Relaxed crystal structures

NdRu2O5 (P2/c), relaxed in r2SCAN:
{"group": "P2/c", "cell": {"a": 10.046, "b": 3.586, "c": 6.505, "beta": 103.45}, "sites": [["Nd", "2e", 0, 0.2401, 0.25], ["Ru", "4g", 0.3143, 0.2704, 0.662], ["O", "2f", 0.5, 0.7278, 0.25], ["O", "4g", 0.1095, 0.2617, 0.6187], ["O", "4g", 0.2966, 0.2311, 0.0354]]}

NdRu2O5 (Pbam), relaxed in r2SCAN:
{"group": "Pbam", "cell": {"a": 7.194, "b": 8.957, "c": 6.024}, "sites": [["Nd", "4g", 0.1333, 0.1755, 0], ["Ru", "4f", 0, 0.5, 0.2601], ["Ru", "4h", 0.4226, 0.3571, 0.5], ["O", "4e", 0, 0, 0.2598], ["O", "4g", 0.1652, 0.4468, 0], ["O", "4h", 0.1698, 0.4242, 0.5], ["O", "8i", 0.3943, 0.209, 0.2495]]}

NdRu2O5 (Pnma), relaxed in r2SCAN:
{"group": "Pbnm", "cell": {"a": 5.342, "b": 5.567, "c": 12.246}, "sites": [["Nd", "4c", 0.9855, 0.6881, 0.25], ["Ru", "8d", -0.0132, 0.1323, 0.082], ["O", "4c", 0.0908, 0.1202, 0.25], ["O", "8d", 0.705, 0.9176, 0.1301], ["O", "8d", 0.1773, 0.8196, 0.0621]]}

NdRu2O5 (C2/c), relaxed in r2SCAN:
{"group": "C2/c", "cell": {"a": 12.232, "b": 5.517, "c": 5.443, "beta": 99.14}, "sites": [["Nd", "4e", 0, 0.2454, 0.75], ["Ru", "8f", 0.8322, 0.2348, 0.1675], ["O", "4e", 0, 0.3393, 0.25], ["O", "8f", 0.881, 0.9713, 0.9618], ["O", "8f", 0.8139, 0.4312, 0.8493]]}

NdRu2O5 (Cmcm), relaxed in r2SCAN:
{"group": "Cmcm", "cell": {"a": 3.219, "b": 9.954, "c": 11.986}, "sites": [["Nd", "4c", 0, 0.9685, 0.25], ["Ru", "8f", 0, 0.2076, 0.098], ["O", "4c", 0, 0.2874, 0.25], ["O", "8f", 0, 0.833, 0.0664], ["O", "8f", 0, 0.5885, 0.1327]]}

NdRu2O5 (Pnma), relaxed in r2SCAN:
{"group": "Pnma", "cell": {"a": 7.356, "b": 10.049, "c": 4.99}, "sites": [["Nd", "4c", 0.2429, 0.25, 0.6843], ["Ru", "8d", 0.9266, 0.0584, 0.2609], ["O", "4c", 0.8942, 0.25, 0.3866], ["O", "8d", 0.1784, 0.051, 0.4198], ["O", "8d", 0.0208, 0.1175, 0.9045]]}

NdRu2O5 (Pnma), no spin, relaxed in r2SCAN:
{"group": "Pnma", "cell": {"a": 7.348, "b": 10.216, "c": 4.848}, "sites": [["Nd", "4c", 0.2375, 0.25, 0.6769], ["Ru", "8d", 0.9347, 0.0534, 0.2759], ["O", "4c", 0.9058, 0.25, 0.4165], ["O", "8d", 0.1886, 0.0535, 0.4089], ["O", "8d", 0.0164, 0.1172, 0.9141]]}

NdRu2O5 (Pnma), relaxed in r2SCAN:
{"group": "Pnma", "cell": {"a": 7.354, "b": 10.219, "c": 4.847}, "sites": [["Nd", "4c", 0.2382, 0.25, 0.677], ["Ru", "8d", 0.9345, 0.0535, 0.2754], ["O", "4c", 0.907, 0.25, 0.4153], ["O", "8d", 0.1888, 0.0533, 0.4091], ["O", "8d", 0.017, 0.1175, 0.9136]]}

YRu2O5 (Pnma), relaxed in r2SCAN:
{"group": "Pnma", "cell": {"a": 7.237, "b": 9.875, "c": 4.962}, "sites": [["Y", "4c", 0.2431, 0.25, 0.6972], ["Ru", "8d", 0.9274, 0.059, 0.2625], ["O", "4c", 0.8892, 0.25, 0.3966], ["O", "8d", 0.181, 0.0579, 0.428], ["O", "8d", 0.0186, 0.1209, 0.9006]]}

YRu2O5 (Pnma), relaxed in r2SCAN:
{"group": "Pbnm", "cell": {"a": 5.199, "b": 5.56, "c": 12.078}, "sites": [["Y", "4c", 0.9754, 0.6997, 0.25], ["Ru", "8d", -0.0073, 0.1299, 0.0844], ["O", "4c", 0.1153, 0.0964, 0.25], ["O", "8d", 0.6933, 0.9219, 0.136], ["O", "8d", 0.17, 0.811, 0.0615]]}

NdRu2O5 (Pnma), relaxed in HSE06:
{"group": "Pnma", "cell": {"a": 12.067, "b": 6.188, "c": 10.473}, "sites": [["Nd", "4c", 0.1016, 0.25, 0.039], ["Nd", "4c", 0.3933, 0.25, 0.7517], ["Ru", "4c", 0.1885, 0.25, 0.5102], ["Ru", "4c", 0.493, 0.25, 0.0108], ["Ru", "8d", 0.1494, 0.5053, 0.7589], ["O", "4c", 0.0825, 0.25, 0.6603], ["O", "4c", 0.2146, 0.25, 0.8532], ["O", "4c", 0.2867, 0.25, 0.3532], ["O", "4c", 0.4104, 0.25, 0.1671], ["O", "8d", 0.0219, 0.0144, 0.8693], ["O", "8d", 0.0929, 0.0113, 0.4265], ["O", "8d", 0.2286, 0.5217, 0.127]]}

NdRu2O5 (Pnma), relaxed in HSE06:
{"group": "Pnma", "cell": {"a": 7.275, "b": 10.063, "c": 5.012}, "sites": [["Nd", "4c", 0.2411, 0.25, 0.6818], ["Ru", "8d", 0.9299, 0.057, 0.26], ["O", "4c", 0.9, 0.25, 0.407], ["O", "8d", 0.1804, 0.0512, 0.4166], ["O", "8d", 0.0199, 0.1167, 0.9062]]}
